Relaxed surfaces of Sc5GeS5 (C2/m)

Miller indices refer to the conventional cell with roughly a = 11.8 Å, b = 5.3 Å, c = 7.4 Å, beta = 108.3°. A slab's termination, or an adsorbate's site, needn't be the most stable one. Unless it was free, the lattice is the bulk crystal's, which may come from another functional.

A (010) slab (4 Ge, 20 S and 20 Sc atoms), relaxed in r2SCAN:
44
Lattice="7.4376 0 0 3.712 11.1687 0 0 0 22.7843" pbc="T T F"
Ge 1.856 5.584 7.227
S 5.575 5.584 7.22
S 1.775 1.936 7.422
S 5.632 1.933 7.407
S 5.518 9.236 7.407
S 9.374 9.232 7.422
Sc 0 0 7.557
Sc 3.72 3.714 7.579
Sc 7.402 3.771 7.623
Sc 3.748 7.398 7.623
Sc 7.43 7.455 7.579
Sc 1.908 1.802 10.035
Sc 1.856 5.584 10.029
Sc 9.242 9.367 10.035
Ge 0 0 10.114
S 3.719 0 10.058
Sc 5.528 1.837 10.051
S 3.706 3.694 10.083
S 7.461 3.687 10.121
S 3.689 7.482 10.121
S 7.444 7.474 10.083
Sc 5.621 9.332 10.051
S 1.833 1.898 12.663
S 5.588 1.89 12.701
Sc 3.765 3.747 12.733
Sc 7.386 3.782 12.749
Ge 1.856 5.584 12.671
S 5.575 5.584 12.726
Sc 3.764 7.386 12.749
Sc 7.384 7.421 12.733
S 5.562 9.279 12.701
S 9.317 9.271 12.663
Sc 0 0 12.755
Sc 1.892 1.814 15.161
Sc 5.574 1.87 15.205
Sc 1.856 5.584 15.227
Sc 5.576 9.298 15.205
Sc 9.258 9.355 15.161
S 7.518 3.648 15.362
S 3.662 3.651 15.377
S 3.631 7.521 15.362
S 7.488 7.518 15.377
Ge 0 0 15.558
S 3.719 0 15.564

A (010) slab with S2 beyond the crystal's formula (8 Ge, 42 S and 40 Sc atoms), relaxed in r2SCAN:
90
Lattice="11.7694 0 0 -4.6916 14.1159 0 0 0 28.0404" pbc="T T F"
S 8.171 6.611 8.243
S -1.157 3.55 9.806
S -3.498 10.569 9.813
Ge -2.17 7.121 9.89
Ge 7.077 14.11 9.857
S 7.158 2.343 10.033
S 4.823 9.354 10.038
S -0.043 11.839 10.027
S 3.606 13.057 10.047
S 3.49 1.078 10.054
S 2.331 4.694 10.056
Sc 8.169 4.758 10.05
S 1.16 8.128 10.069
Sc 7.088 8.166 10.063
Sc 5.895 0.023 10.183
Sc 9.466 1.245 10.249
Sc 1.194 2.348 10.208
S 5.791 5.892 10.205
Sc 3.523 7.048 10.229
Sc -1.098 9.537 10.225
Sc 5.912 11.741 10.199
Sc -2.378 12.897 10.24
Sc 0.086 5.772 10.286
Sc 9.369 7.042 12.629
Sc 0.003 0.002 12.658
Ge 5.892 0.009 12.741
S 9.391 1.145 12.748
Sc 3.573 1.24 12.671
S 1.205 2.345 12.713
Sc 7.026 2.402 12.672
S 4.707 3.517 12.743
Sc 2.398 4.652 12.725
S 8.198 4.707 12.667
Sc 5.842 5.816 12.727
S 7.037 8.194 12.671
Sc 1.222 8.299 12.671
S -1.137 9.415 12.699
Sc 4.69 9.434 12.685
S 2.374 10.586 12.687
Sc 0.055 11.731 12.69
S 5.867 11.757 12.704
Sc 3.509 12.874 12.656
S -2.31 12.977 12.741
S 0.025 5.914 12.753
Ge 3.529 7.06 12.784
S 3.503 1.139 15.299
S 7.096 2.358 15.336
S 2.33 4.701 15.341
Ge -2.336 7.056 15.257
S 1.168 8.202 15.287
Sc 7.121 8.3 15.313
Sc -1.205 9.464 15.316
S -3.514 10.599 15.298
S -0.012 11.77 15.328
S 3.571 12.971 15.292
Ge 7.07 14.107 15.3
Sc 9.454 1.242 15.384
Sc 1.139 2.385 15.35
S 10.589 3.53 15.354
Sc 8.273 4.682 15.355
Sc -0.029 5.817 15.37
S 5.925 5.922 15.369
Sc 3.594 7.074 15.412
S 4.764 9.409 15.374
Sc 5.936 11.714 15.369
Sc -2.38 12.876 15.37
Sc 1.19 14.114 15.383
Sc 3.571 1.219 17.801
Sc 7.05 2.375 17.842
Sc 2.291 4.579 17.816
Sc -2.33 7.068 17.811
S 7.171 8.224 17.836
Sc 1.108 8.344 17.754
Sc -0.001 11.768 17.833
Sc 3.497 12.871 17.792
Sc 7.068 14.092 17.857
S 9.356 1.058 17.994
S 1.237 2.277 18.013
S 8.14 4.762 18.002
Sc 5.874 5.95 17.977
S 0.033 5.988 17.972
S -1.138 9.422 17.984
Sc 4.793 9.358 17.99
S 5.805 11.773 18.007
S -2.297 13.038 17.986
Ge 5.886 0.006 18.184
S 4.691 3.547 18.228
Ge 3.363 6.995 18.15
S 2.351 10.566 18.235
S 4.792 7.505 19.797

A (010) slab with GeS5Sc3 beyond the crystal's formula (8 Ge, 40 S and 38 Sc atoms), relaxed in r2SCAN:
86
Lattice="11.7694 0 0 -4.6916 14.1159 0 0 0 22.7843" pbc="T T F"
S 4.479 3.636 7.02
S 2.365 10.584 7.146
Ge 5.919 0.037 7.34
Ge 3.517 7.064 7.298
S 9.519 0.931 7.391
S 8.194 4.884 7.429
S 0.014 6.041 7.407
S 6.968 8.136 7.434
S -2.253 13.061 7.418
S 1.234 2.296 7.467
Sc 2.291 4.687 7.519
Sc 9.36 7.084 7.529
S -1.076 9.43 7.458
S 5.826 11.714 7.466
Sc 0.046 11.809 7.537
Sc 7.09 14.053 7.532
Sc 3.612 1.292 7.594
Sc 5.838 5.739 7.581
Sc 1.219 8.306 7.623
Sc 4.701 9.409 7.578
Sc 3.538 12.89 7.611
Sc 9.412 1.247 9.894
Sc 8.265 4.63 9.931
Sc 5.926 0.064 9.984
S 10.594 3.529 10.047
Sc -0.058 5.816 10.016
Sc 3.535 7.045 10.019
Sc 7.099 8.309 10.037
Sc -1.208 9.466 10.043
Sc -2.372 12.885 10.023
S 3.495 1.149 10.123
Sc 1.122 2.368 10.052
S 7.139 2.368 10.121
S 2.292 4.704 10.064
S 5.915 5.915 10.107
Ge 9.411 7.07 10.116
S 1.151 8.193 10.132
S 4.742 9.394 10.098
S -3.512 10.587 10.082
Sc 5.92 11.721 10.107
S -0.021 11.777 10.083
S 3.574 12.986 10.129
Ge 7.074 14.103 10.117
Ge 5.889 0.013 12.667
S 9.389 1.13 12.655
S 1.214 2.339 12.702
Sc 7.043 2.394 12.677
S 4.705 3.529 12.702
Sc 2.401 4.65 12.742
S 8.22 4.722 12.686
Sc 5.864 5.807 12.747
S 0.043 5.923 12.653
Ge 3.551 7.046 12.668
S 7.047 8.201 12.677
S -1.099 9.412 12.72
S 2.368 10.587 12.737
Sc 0.071 11.748 12.732
S 5.824 11.748 12.663
S -2.302 12.966 12.661
Sc 3.565 1.231 12.761
Sc -2.342 7.07 12.765
Sc 1.251 8.3 12.769
Sc 7.036 14.052 12.8
Sc 4.698 9.486 12.853
Sc 3.55 12.869 12.89
Sc 9.424 1.226 15.173
Sc 1.147 2.306 15.248
Sc 8.262 4.707 15.206
Sc -0.026 5.81 15.161
Sc 7.125 8.377 15.203
Sc -2.419 12.824 15.19
Sc 5.872 0.062 15.252
S 7.137 2.402 15.318
S 2.269 4.686 15.326
Sc 3.603 7.032 15.256
Sc -1.098 9.429 15.265
S -0.041 11.82 15.317
S 3.446 1.055 15.366
S 5.994 5.98 15.351
S 1.179 8.075 15.377
S 4.769 9.232 15.356
S 3.444 13.185 15.393
Ge 7.043 14.079 15.444
Ge -2.324 7.052 15.486
S -1.172 3.532 15.638
S -3.285 10.48 15.765
